Relaxed structures from a DFT study of a Ga vacancy near the interface of Al2O3 on GaN(0001)

They can include metastable forms and reference structures, such as a clean host or a free molecule. Learned potentials proposed many of the starting structures, and made any amorphous part.

A periodic cell (Al52Ga74H4N75O79, charge +1), relaxed in HSE06:
284
Lattice="11.4785 0 0 -0.4415 11.47 0 -0.3313 -0.3754 23.6772" pbc="T T T"
N 7.857 5.497 0.039
N 0.794 10.089 0.037
N 8.739 2.459 0.112
N 2.527 4.003 0.069
N 10.951 4.783 0.108
N 6.96 8.555 0.149
N 6.538 0.174 0.233
N 0.336 1.692 0.186
N 4.75 6.265 0.164
N 3.908 9.367 0.174
N 1.684 7.063 0.254
N 10.044 7.833 0.294
N 9.151 10.894 0.272
Ga 5.159 1.486 0.665
Ga 2.159 2.196 0.69
Ga 7.352 3.738 0.665
Ga 4.309 4.47 0.74
Ga 2.552 10.63 0.72
Ga 8.298 0.734 0.843
Ga 10.473 3.011 0.759
Ga 1.221 5.235 0.776
Ga 9.574 5.996 0.78
Ga 6.555 6.751 0.762
Ga 3.489 7.577 0.797
Ga 0.342 8.358 0.812
Ga 5.668 9.831 0.816
Ga 10.96 11.345 0.775
Ga 8.678 9.092 0.864
N 5.185 1.445 2.662
N 2.111 2.201 2.669
N 10.501 2.973 2.717
N 7.394 3.73 2.672
N 4.304 4.495 2.711
N 1.223 5.256 2.724
N 9.613 6.008 2.735
N 6.533 6.79 2.73
N 3.445 7.569 2.738
N 2.549 10.625 2.689
N 10.947 11.38 2.722
N 8.288 0.694 2.775
N 0.356 8.331 2.775
N 8.721 9.099 2.792
N 5.649 9.858 2.759
Ga 3.434 0.939 3.33
Ga 0.352 1.7 3.346
Ga 5.638 3.219 3.322
Ga 2.547 3.975 3.348
Ga 7.84 5.498 3.347
Ga 4.765 6.275 3.346
Ga 1.679 7.039 3.329
Ga 10.055 7.802 3.323
Ga 0.799 10.12 3.337
Ga 6.507 0.19 3.358
Ga 8.724 2.487 3.361
Ga 10.941 4.748 3.371
Ga 6.956 8.572 3.393
Ga 3.872 9.36 3.355
Ga 9.177 10.889 3.384
N 6.517 0.185 5.313
N 3.432 0.943 5.298
N 0.344 1.7 5.314
N 8.737 2.471 5.323
N 5.639 3.228 5.288
N 2.541 3.973 5.315
N 10.94 4.741 5.336
N 7.843 5.508 5.307
N 4.769 6.289 5.308
N 1.838 6.869 5.256
N 9.832 7.738 5.256
N 6.961 8.591 5.343
N 3.873 9.359 5.318
N 0.844 10.348 5.26
N 9.179 10.888 5.342
Ga 5.193 1.456 5.947
Ga 7.398 3.73 5.95
Ga 4.314 4.499 5.924
Ga 11.345 -0.051 6.019
Ga 8.278 0.691 5.962
Ga 2.105 2.191 5.975
Ga 10.498 2.957 5.981
Ga 1.204 5.206 6.014
Ga 9.602 5.966 5.989
Ga 6.54 6.794 5.95
Ga 3.482 7.588 5.973
Ga 8.716 9.134 5.998
Ga 5.64 9.88 5.959
Ga 2.601 10.641 5.998
N 8.294 0.668 7.915
N 5.176 1.452 7.893
N 2.095 2.196 7.935
N 10.517 2.955 7.94
N 7.412 3.738 7.898
N 4.311 4.512 7.869
N 9.605 6.011 7.923
N 6.545 6.814 7.894
N 3.434 7.576 7.906
N 8.758 9.097 7.931
N 5.628 9.883 7.905
N 2.541 10.631 7.93
N -0.082 -0.087 7.957
N 1.214 5.25 7.966
N 0.344 8.313 8.212
Ga 8.735 2.453 8.545
Ga 5.634 3.235 8.507
Ga 4.779 6.293 8.497
Ga 6.966 8.617 8.525
Ga 6.511 0.205 8.56
Ga 3.43 0.941 8.594
Ga 0.347 1.682 8.643
Ga 2.578 3.968 8.553
Ga 10.902 4.743 8.603
Ga 7.833 5.519 8.568
Ga 1.72 7.015 8.598
Ga 10.006 7.772 8.607
Ga 3.868 9.366 8.56
Ga 0.804 10.143 8.638
Ga 9.188 10.885 8.601
N 5.631 3.257 10.428
N 4.786 6.32 10.415
N 6.487 0.25 10.502
N 3.399 0.927 10.542
N 8.741 2.457 10.477
N 2.602 3.975 10.508
N 7.815 5.533 10.523
N 6.988 8.67 10.451
N 3.853 9.377 10.489
N 9.218 10.888 10.538
N 0.345 1.639 10.632
N 10.876 4.745 10.565
N 1.708 7.021 10.574
N 10.06 7.751 10.554
N 0.805 10.027 10.594
Ga 1.225 5.209 11.023
Ga 7.39 3.718 11.057
Ga 4.38 4.556 11.081
Ga 6.515 6.871 11.082
Ga 3.501 7.587 11.1
Ga 8.767 9.115 11.112
Ga 5.634 9.927 11.073
Ga 8.277 0.678 11.178
Ga 5.15 1.525 11.171
Ga 2.125 2.214 11.217
Ga 10.471 2.929 11.159
Ga 2.546 10.617 11.227
Ga 9.531 6.015 11.294
Ga 0.34 8.234 11.263
Ga -0.513 11.277 11.317
H 8.314 0.635 12.716
O 1.095 5.031 12.847
O 6.599 7.397 12.838
O 4.796 1.942 12.936
O 7.315 3.369 12.874
O 4.768 4.778 12.922
O 3.899 7.511 12.891
O 9.085 8.964 12.93
O 5.335 9.999 12.882
O 1.836 2.461 13.049
O 10.39 3.007 13.086
O 9.038 6.135 13.142
O -0.239 10.712 13.102
O 2.561 10.835 13.102
O 0.231 7.851 13.162
Al 8.153 7.676 13.68
Al 5.6 3.304 13.751
Al 0.504 3.593 13.801
Al 5.309 8.388 13.816
Al 8.715 2.905 13.897
Al 4.041 6.075 13.922
Al 4.168 10.893 13.95
Al 0.841 6.38 13.952
Al 10.578 9.208 14.083
Al 1.135 11.137 14.326
Al 2.836 2.399 14.537
O 8.656 1.33 14.751
O -0.287 5.232 14.833
O 2.439 6.2 14.756
Al 9.341 5.739 14.926
O 6.975 8.626 14.857
O 5.532 0.478 15.011
O 4.122 3.584 15.002
O 4.263 9.423 14.98
O 5.094 6.867 15.062
O 9.644 7.627 15.107
O 3.044 0.744 15.222
O 0.422 0.78 15.192
O 6.661 2.979 15.221
O 8.971 4.025 15.186
O 0.707 9.616 15.236
O 9.448 10.253 15.221
Al 10.147 0.509 15.378
O 1.354 3.143 15.361
Al 7.025 1.173 15.589
O 7.533 5.95 15.668
Al 7.97 9.644 15.943
Al 6.508 7.329 16.131
Al 7.46 4.227 16.292
Al 4.502 0.843 16.502
Al 2.433 6.498 16.504
Al 0.626 1.985 16.645
Al -0.148 5.082 16.636
O 7.258 11.097 16.552
Al 4.341 3.957 16.731
Al 4.077 9.163 16.668
O 10.327 1.472 16.836
O 2.598 8.22 16.846
O 0.749 6.532 16.866
Al 0.972 9.07 16.889
O 9.738 5.827 16.964
Al 9.614 7.61 17.03
O 7.97 8.281 17.086
O 6.15 1.439 17.201
O 3.812 2.364 17.288
O 5.917 4.519 17.368
O 3.223 5.213 17.413
O 5.33 8.057 17.355
O 10.761 8.9 17.44
O 0.017 3.579 17.516
O 3.979 10.757 17.464
O 8.503 3.827 17.776
Al 9.545 2.46 18.032
Al 7.143 0.363 18.072
O 1.503 1.407 18.134
O 1.545 9.848 18.471
Al 9.06 5.359 18.703
O 8.492 1.18 18.753
Al 3.294 2.322 18.975
O 9.694 7.213 19.004
Al 5.067 7.681 19.069
Al 10.275 9.317 19.117
Al 1.531 -0.023 19.203
Al 5.887 4.64 19.195
O 5.906 10.793 19.248
O -0.633 11.03 19.31
Al 0.31 3.468 19.382
O 2.136 3.68 19.367
Al 2.923 5.325 19.374
O 4.643 6.014 19.421
O 3.741 8.816 19.432
O 8.685 10.123 19.378
Al 4.089 10.655 19.358
O 10.552 2.205 19.498
O 10.699 4.957 19.471
O 1.662 6.646 19.452
O 3.388 0.602 19.601
Al 1.935 8.448 19.649
Al 9.859 0.508 19.681
O 4.805 3.276 19.672
O 7.529 5.206 19.707
Al -0.204 6.669 19.821
O 6.491 8.1 19.944
Al 7.11 9.689 19.868
O 0.105 8.506 20.085
O 1.579 -0.284 21.136
O 0.533 3.617 21.311
O 3.04 5.143 21.303
O 3.975 10.625 21.321
O 9.316 0.636 21.413
O 6.726 2.092 21.354
O 3.406 2.285 21.548
Al 5.235 2.945 21.549
O 5.801 4.772 21.534
O 2.033 8.648 21.469
O 8.954 3.858 21.584
Al 7.596 5.13 21.643
O 10.781 6.323 21.563
O 7.235 9.757 21.639
Al 3.163 0.457 21.665
O 8.017 6.92 21.731
O 4.827 7.641 21.744
Al 2.235 3.643 21.848
O 10.026 9.263 21.751
Al 0.473 9.592 21.757
Al 8.34 2.137 21.9
Al 10.602 4.519 21.894
Al 6.627 8.068 21.884
Al 4.477 5.895 21.975
Al 3.661 9.004 21.992
Al 9.624 7.527 22.14
Al 8.76 10.479 22.127
H -0.016 1.304 22.844
H 6.243 -0.231 22.891
H 1.346 6.718 22.913
N 3.093 0.516 23.646
N 5.257 2.867 23.655

A periodic cell (Al52Ga74H4N75O79, charge +1, net moment 4 μB), relaxed in HSE06:
284
Lattice="11.4785 0 0 -0.4415 11.47 0 -0.3313 -0.3754 23.6772" pbc="T T T"
N 7.856 5.498 0.038
N 0.793 10.09 0.037
N 8.738 2.46 0.112
N 2.527 4.004 0.068
N 10.951 4.784 0.108
N 6.959 8.556 0.148
N 6.537 0.175 0.232
N 0.336 1.693 0.185
N 4.75 6.266 0.164
N 3.907 9.367 0.174
N 1.684 7.064 0.255
N 10.043 7.834 0.294
N 9.15 10.895 0.271
Ga 5.158 1.487 0.664
Ga 2.158 2.196 0.69
Ga 7.351 3.739 0.664
Ga 4.309 4.471 0.74
Ga 2.552 10.631 0.719
Ga 8.297 0.735 0.842
Ga 10.473 3.011 0.759
Ga 1.221 5.235 0.776
Ga 9.574 5.996 0.779
Ga 6.555 6.752 0.762
Ga 3.489 7.577 0.797
Ga 0.341 8.359 0.813
Ga 5.667 9.832 0.816
Ga 10.959 11.346 0.774
Ga 8.677 9.093 0.863
N 5.184 1.446 2.661
N 2.111 2.202 2.669
N 10.5 2.974 2.717
N 7.394 3.731 2.672
N 4.303 4.495 2.711
N 1.223 5.257 2.723
N 9.612 6.008 2.734
N 6.533 6.791 2.729
N 3.444 7.57 2.738
N 2.549 10.626 2.688
N 10.946 11.381 2.72
N 8.287 0.695 2.774
N 0.355 8.332 2.778
N 8.719 9.101 2.79
N 5.648 9.859 2.758
Ga 3.434 0.939 3.329
Ga 0.351 1.701 3.346
Ga 5.638 3.22 3.322
Ga 2.547 3.976 3.348
Ga 7.84 5.498 3.347
Ga 4.765 6.276 3.346
Ga 1.679 7.039 3.329
Ga 10.052 7.802 3.321
Ga 0.798 10.123 3.336
Ga 6.506 0.19 3.358
Ga 8.724 2.488 3.36
Ga 10.941 4.749 3.371
Ga 6.955 8.572 3.393
Ga 3.871 9.361 3.355
Ga 9.177 10.89 3.383
N 6.516 0.186 5.313
N 3.433 0.943 5.297
N 0.344 1.703 5.313
N 8.736 2.472 5.323
N 5.64 3.228 5.288
N 2.542 3.972 5.315
N 10.941 4.743 5.336
N 7.843 5.508 5.306
N 4.771 6.288 5.307
N 1.846 6.862 5.255
N 9.822 7.738 5.252
N 6.958 8.592 5.343
N 3.871 9.359 5.317
N 0.844 10.358 5.256
N 9.178 10.889 5.341
Ga 5.193 1.456 5.947
Ga 7.398 3.731 5.949
Ga 4.315 4.499 5.924
Ga 6.541 6.795 5.95
Ga 11.344 -0.048 6.018
Ga 8.278 0.691 5.962
Ga 2.105 2.191 5.975
Ga 10.498 2.959 5.98
Ga 1.206 5.204 6.014
Ga 9.601 5.967 5.989
Ga 3.484 7.587 5.973
Ga 8.713 9.135 5.997
Ga 5.638 9.88 5.959
Ga 2.6 10.641 5.997
N 8.294 0.669 7.914
N 5.176 1.452 7.893
N 2.095 2.196 7.935
N 10.517 2.955 7.94
N 7.413 3.738 7.898
N 4.311 4.512 7.868
N 9.606 6.012 7.923
N 6.546 6.814 7.893
N 3.435 7.576 7.907
N 8.759 9.097 7.93
N 5.628 9.883 7.905
N 2.541 10.631 7.929
N -0.082 -0.087 7.957
N 1.215 5.25 7.966
N 0.346 8.312 8.22
Ga 8.735 2.453 8.545
Ga 5.635 3.235 8.507
Ga 4.78 6.293 8.497
Ga 6.966 8.617 8.525
Ga 6.512 0.205 8.56
Ga 3.43 0.941 8.593
Ga 0.347 1.682 8.643
Ga 2.579 3.968 8.553
Ga 10.902 4.744 8.603
Ga 7.834 5.519 8.568
Ga 1.721 7.014 8.601
Ga 10.006 7.772 8.608
Ga 3.868 9.366 8.56
Ga 0.804 10.143 8.639
Ga 9.188 10.885 8.6
N 5.632 3.257 10.428
N 4.787 6.32 10.415
N 6.487 0.25 10.502
N 3.399 0.927 10.542
N 8.741 2.458 10.476
N 2.602 3.974 10.508
N 7.815 5.533 10.523
N 6.989 8.67 10.451
N 3.853 9.377 10.489
N 9.218 10.888 10.537
N 0.345 1.639 10.632
N 10.876 4.745 10.565
N 1.709 7.02 10.576
N 10.06 7.751 10.555
N 0.805 10.027 10.595
Ga 1.226 5.208 11.024
Ga 7.39 3.718 11.056
Ga 4.38 4.556 11.08
Ga 6.516 6.871 11.082
Ga 3.502 7.587 11.1
Ga 8.768 9.115 11.112
Ga 5.634 9.926 11.072
Ga 8.277 0.678 11.178
Ga 5.15 1.525 11.17
Ga 2.125 2.214 11.217
Ga 10.471 2.929 11.159
Ga 2.546 10.617 11.227
Ga 9.531 6.015 11.294
Ga 0.34 8.234 11.263
Ga -0.513 11.277 11.317
H 8.317 0.637 12.715
O 1.095 5.03 12.847
O 6.6 7.396 12.838
O 4.797 1.941 12.935
O 7.314 3.37 12.873
O 4.768 4.778 12.921
O 3.9 7.511 12.892
O 9.085 8.964 12.931
O 5.336 9.999 12.882
O 1.835 2.461 13.049
O 10.39 3.007 13.086
O 9.038 6.135 13.142
O -0.239 10.713 13.102
O 2.562 10.836 13.103
O 0.231 7.851 13.162
Al 8.154 7.676 13.68
Al 5.6 3.304 13.75
Al 0.504 3.593 13.801
Al 5.31 8.387 13.816
Al 8.715 2.905 13.897
Al 4.041 6.075 13.922
Al 4.17 10.892 13.949
Al 0.84 6.38 13.952
Al 10.578 9.208 14.083
Al 1.135 11.138 14.326
Al 2.834 2.4 14.537
O 8.655 1.329 14.751
O -0.287 5.232 14.833
O 2.439 6.201 14.756
Al 9.341 5.738 14.926
O 6.975 8.625 14.857
O 5.53 0.478 15.011
O 4.121 3.584 15.002
O 4.264 9.423 14.979
O 5.095 6.866 15.062
O 9.643 7.627 15.107
O 3.042 0.745 15.223
O 0.42 0.781 15.192
O 6.66 2.979 15.221
O 8.971 4.024 15.186
O 0.707 9.616 15.236
O 9.448 10.253 15.221
Al 10.146 0.509 15.378
O 1.353 3.144 15.361
Al 7.024 1.173 15.589
O 7.533 5.95 15.668
Al 7.969 9.644 15.943
Al 6.508 7.328 16.131
Al 7.46 4.227 16.291
Al 4.501 0.844 16.501
Al 2.433 6.498 16.503
Al 0.625 1.986 16.645
Al -0.148 5.083 16.636
O 7.257 11.096 16.552
Al 4.34 3.957 16.731
Al 4.077 9.163 16.667
O 10.326 1.473 16.835
O 2.598 8.22 16.845
O 0.749 6.532 16.865
Al 0.971 9.07 16.889
O 9.738 5.827 16.965
Al 9.614 7.61 17.03
O 7.97 8.281 17.086
O 6.149 1.439 17.201
O 3.812 2.365 17.288
O 5.917 4.519 17.368
O 3.222 5.213 17.413
O 5.33 8.057 17.355
O 10.761 8.9 17.44
O 0.017 3.58 17.516
O 3.979 10.757 17.463
O 8.502 3.827 17.776
Al 9.543 2.46 18.032
Al 7.142 0.363 18.072
O 1.502 1.406 18.134
O 1.545 9.848 18.471
Al 9.06 5.359 18.703
O 8.491 1.18 18.753
Al 3.294 2.322 18.975
O 9.693 7.213 19.004
Al 5.066 7.682 19.069
Al 10.274 9.317 19.116
Al 1.53 -0.023 19.203
Al 5.887 4.64 19.195
O 5.905 10.793 19.248
O -0.634 11.03 19.31
Al 0.309 3.468 19.382
O 2.136 3.68 19.367
Al 2.923 5.325 19.374
O 4.643 6.014 19.42
O 3.74 8.816 19.432
O 8.685 10.123 19.378
Al 4.089 10.655 19.358
O 10.551 2.206 19.498
O 10.699 4.957 19.471
O 1.662 6.646 19.452
O 3.388 0.602 19.601
Al 1.934 8.449 19.649
Al 9.858 0.508 19.681
O 4.805 3.276 19.672
O 7.529 5.206 19.707
Al -0.205 6.669 19.821
O 6.491 8.1 19.943
Al 7.11 9.689 19.868
O 0.104 8.506 20.084
O 1.578 -0.284 21.136
O 0.533 3.617 21.31
O 3.04 5.143 21.302
O 3.974 10.625 21.321
O 9.316 0.636 21.412
O 6.726 2.093 21.353
O 3.405 2.285 21.547
Al 5.235 2.945 21.548
O 5.801 4.773 21.533
O 2.032 8.648 21.469
O 8.953 3.858 21.584
Al 7.596 5.13 21.643
O 10.78 6.324 21.563
O 7.235 9.758 21.638
Al 3.162 0.457 21.665
O 8.016 6.92 21.731
O 4.826 7.641 21.743
Al 2.235 3.643 21.847
O 10.026 9.263 21.751
Al 0.472 9.592 21.757
Al 8.34 2.137 21.899
Al 10.602 4.519 21.893
Al 6.627 8.068 21.884
Al 4.476 5.896 21.975
Al 3.661 9.004 21.991
Al 9.623 7.528 22.14
Al 8.759 10.479 22.126
H -0.016 1.306 22.843
H 6.242 -0.23 22.89
H 1.345 6.719 22.913
N 3.092 0.516 23.646
N 5.257 2.868 23.654

A periodic cell (Al52Ga74H4N75O79, net moment 3 μB), relaxed in HSE06:
284
Lattice="11.4785 0 0 -0.4415 11.47 0 -0.3313 -0.3754 23.6772" pbc="T T T"
N 7.858 5.5 0.039
N 0.794 10.091 0.032
N 8.741 2.46 0.115
N 2.525 4.008 0.079
N 10.956 4.786 0.119
N 6.96 8.557 0.148
N 6.538 0.176 0.236
N 0.337 1.693 0.19
N 4.747 6.269 0.17
N 1.685 7.064 0.247
N 3.906 9.367 0.181
N 10.045 7.834 0.286
N 9.153 10.894 0.273
Ga 5.159 1.488 0.675
Ga 2.158 2.199 0.705
Ga 7.353 3.742 0.674
Ga 2.55 10.631 0.732
Ga 8.299 0.734 0.85
Ga 10.476 3.013 0.771
Ga 4.309 4.475 0.755
Ga 1.224 5.247 0.803
Ga 9.576 6.001 0.791
Ga 6.553 6.754 0.773
Ga 3.479 7.577 0.821
Ga 0.346 8.356 0.821
Ga 5.667 9.831 0.826
Ga 10.963 11.343 0.785
Ga 8.682 9.089 0.871
N 5.185 1.448 2.665
N 2.112 2.205 2.675
N 10.502 2.974 2.722
N 7.395 3.733 2.675
N 4.304 4.497 2.717
N 1.224 5.268 2.738
N 9.614 6.012 2.738
N 6.531 6.792 2.733
N 2.547 10.626 2.693
N 10.949 11.379 2.725
N 8.288 0.696 2.777
N 3.435 7.571 2.751
N 0.356 8.333 2.759
N 8.723 9.099 2.793
N 5.65 9.859 2.762
Ga 3.431 0.938 3.341
Ga 5.636 3.223 3.332
Ga 10.07 7.807 3.344
Ga 6.507 0.189 3.365
Ga 0.354 1.698 3.356
Ga 8.726 2.49 3.368
Ga 2.543 3.986 3.368
Ga 10.946 4.753 3.384
Ga 7.842 5.504 3.357
Ga 4.756 6.283 3.365
Ga 1.667 7.052 3.433
Ga 6.96 8.572 3.402
Ga 3.869 9.357 3.368
Ga 0.796 10.106 3.357
Ga 9.18 10.887 3.389
N 6.518 0.184 5.317
N 3.433 0.939 5.303
N 0.344 1.695 5.318
N 8.739 2.472 5.327
N 5.641 3.228 5.294
N 2.537 3.971 5.325
N 10.945 4.739 5.339
N 7.848 5.509 5.312
N 4.771 6.295 5.317
N 1.725 6.981 5.322
N 9.855 7.747 5.261
N 6.967 8.593 5.348
N 3.877 9.356 5.322
N 0.838 10.324 5.267
N 9.178 10.89 5.344
Ga 5.19 1.455 5.947
Ga 7.401 3.735 5.949
Ga 4.307 4.508 5.921
Ga 6.535 6.795 5.948
Ga 11.356 -0.066 6.014
Ga 8.281 0.69 5.962
Ga 2.106 2.198 5.973
Ga 10.508 2.965 5.979
Ga 1.221 5.287 5.986
Ga 9.619 5.981 5.98
Ga 3.402 7.571 5.951
Ga 8.732 9.126 5.993
Ga 5.634 9.871 5.958
Ga 2.588 10.624 5.989
N 8.295 0.669 7.916
N 5.178 1.452 7.896
N 2.097 2.193 7.938
N 10.518 2.953 7.943
N 7.414 3.737 7.901
N 4.314 4.511 7.87
N 9.607 6.01 7.921
N 6.549 6.814 7.896
N 3.44 7.574 7.907
N 8.76 9.098 7.931
N 5.631 9.883 7.907
N 2.544 10.631 7.928
N -0.08 -0.088 7.957
N 1.219 5.248 7.965
N 0.348 8.311 8.188
Ga 8.737 2.454 8.54
Ga 5.634 3.236 8.502
Ga 2.574 3.972 8.54
Ga 4.777 6.297 8.486
Ga 6.97 8.616 8.518
Ga 3.867 9.358 8.547
Ga 6.512 0.203 8.555
Ga 3.43 0.937 8.587
Ga 0.35 1.68 8.635
Ga 10.912 4.746 8.587
Ga 7.839 5.521 8.559
Ga 1.713 7.022 8.569
Ga 10.023 7.773 8.586
Ga 0.805 10.128 8.617
Ga 9.191 10.883 8.592
N 5.633 3.256 10.428
N 4.788 6.318 10.412
N 6.99 8.669 10.449
N 6.489 0.249 10.502
N 3.401 0.927 10.542
N 8.741 2.458 10.476
N 2.603 3.973 10.506
N 7.816 5.532 10.521
N 10.062 7.751 10.545
N 3.855 9.376 10.486
N 9.219 10.888 10.534
N 0.346 1.639 10.631
N 10.877 4.745 10.56
N 1.709 7.021 10.568
N 0.807 10.028 10.586
Ga 1.227 5.212 11.009
Ga 10.473 2.931 11.147
Ga 7.391 3.719 11.051
Ga 4.379 4.557 11.072
Ga 6.516 6.871 11.071
Ga 3.498 7.585 11.087
Ga 8.771 9.112 11.098
Ga 5.634 9.924 11.063
Ga 8.28 0.677 11.171
Ga 5.151 1.524 11.165
Ga 2.126 2.216 11.21
Ga 0.343 8.233 11.242
Ga 2.546 10.616 11.216
Ga 9.534 6.017 11.279
Ga -0.509 11.275 11.303
H 8.317 0.64 12.71
O 1.094 5.029 12.84
O 6.595 7.392 12.833
O 4.806 1.935 12.936
O 7.314 3.375 12.874
O 4.759 4.774 12.922
O 3.894 7.509 12.887
O 9.082 8.964 12.924
O 5.338 9.995 12.879
O 1.837 2.461 13.05
O 10.39 3.006 13.083
O 9.036 6.136 13.138
O -0.24 10.711 13.096
O 2.563 10.841 13.102
O 0.229 7.854 13.159
Al 5.599 3.304 13.745
Al 8.15 7.675 13.667
Al 0.504 3.592 13.792
Al 5.305 8.381 13.807
Al 8.717 2.905 13.888
Al 4.033 6.075 13.917
Al 0.836 6.379 13.938
Al 4.173 10.887 13.941
Al 10.577 9.206 14.068
Al 1.132 11.142 14.313
Al 2.829 2.404 14.541
O 8.65 1.332 14.75
O -0.291 5.237 14.828
O 2.43 6.203 14.756
Al 9.337 5.74 14.919
O 6.973 8.621 14.852
O 5.525 0.472 15.012
O 4.118 3.583 15.005
O 4.26 9.418 14.976
O 5.09 6.863 15.057
O 9.644 7.626 15.105
O 0.413 0.787 15.173
O 3.032 0.753 15.232
O 6.654 2.978 15.223
O 8.971 4.022 15.183
O 0.709 9.629 15.236
O 9.446 10.249 15.213
Al 10.141 0.504 15.367
O 1.344 3.149 15.363
Al 7.018 1.172 15.586
O 7.528 5.944 15.664
Al 7.968 9.639 15.937
Al 6.504 7.325 16.124
Al 7.461 4.223 16.291
Al 4.495 0.841 16.502
Al 2.421 6.49 16.506
O 7.257 11.093 16.547
Al 0.619 1.971 16.638
Al -0.161 5.062 16.63
Al 4.345 3.956 16.733
Al 4.069 9.156 16.663
O 10.324 1.442 16.838
O 2.583 8.217 16.841
O 0.749 6.489 16.898
Al 0.973 9.098 16.89
O 9.73 5.825 16.958
Al 9.617 7.608 17.024
O 7.97 8.277 17.081
O 6.148 1.432 17.201
O 3.816 2.365 17.297
O 5.326 8.053 17.35
O 5.922 4.516 17.374
O 3.233 5.215 17.411
O 10.766 8.898 17.439
O -0.02 3.553 17.51
O 3.974 10.752 17.459
O 8.506 3.822 17.773
Al 9.565 2.463 18.024
Al 7.149 0.362 18.069
O 1.494 1.394 18.121
O 1.548 9.856 18.474
O 8.495 1.185 18.748
Al 9.061 5.357 18.698
Al 3.31 2.329 18.988
O 9.695 7.215 18.998
Al 5.066 7.682 19.066
Al 10.271 9.31 19.119
Al 1.527 -0.019 19.206
Al 5.891 4.642 19.202
O 5.905 10.796 19.245
O 2.134 3.68 19.349
O -0.636 11.023 19.317
Al 0.309 3.468 19.384
O 10.707 4.959 19.449
Al 2.927 5.323 19.375
O 4.646 6.014 19.417
O 3.74 8.816 19.421
O 8.679 10.121 19.363
Al 4.086 10.655 19.356
O 10.557 2.2 19.504
O 1.671 6.646 19.46
O 3.389 0.606 19.598
Al 1.936 8.449 19.65
Al 9.856 0.506 19.68
O 4.809 3.279 19.679
O 7.535 5.205 19.707
Al -0.2 6.666 19.813
O 6.489 8.102 19.94
Al 7.108 9.691 19.868
O 0.108 8.501 20.079
O 1.579 -0.279 21.135
O 0.537 3.628 21.308
O 3.046 5.136 21.302
O 3.972 10.624 21.318
O 9.311 0.634 21.41
O 6.73 2.103 21.354
O 3.401 2.288 21.544
O 5.803 4.78 21.533
O 2.034 8.656 21.466
Al 5.238 2.951 21.565
O 8.961 3.86 21.586
O 10.776 6.318 21.553
O 7.236 9.758 21.636
Al 3.161 0.459 21.674
Al 7.6 5.132 21.653
O 8.016 6.923 21.726
O 4.824 7.644 21.741
O 10.024 9.264 21.738
Al 0.474 9.596 21.762
Al 8.343 2.14 21.906
Al 2.234 3.647 21.868
Al 10.607 4.521 21.914
Al 6.626 8.07 21.889
Al 4.475 5.898 21.987
Al 3.66 9.006 22.004
Al 9.624 7.527 22.138
Al 8.76 10.479 22.133
H -0.013 1.304 22.849
H 6.242 -0.23 22.894
H 1.353 6.713 22.907
N 3.092 0.518 23.649
N 5.256 2.871 23.655
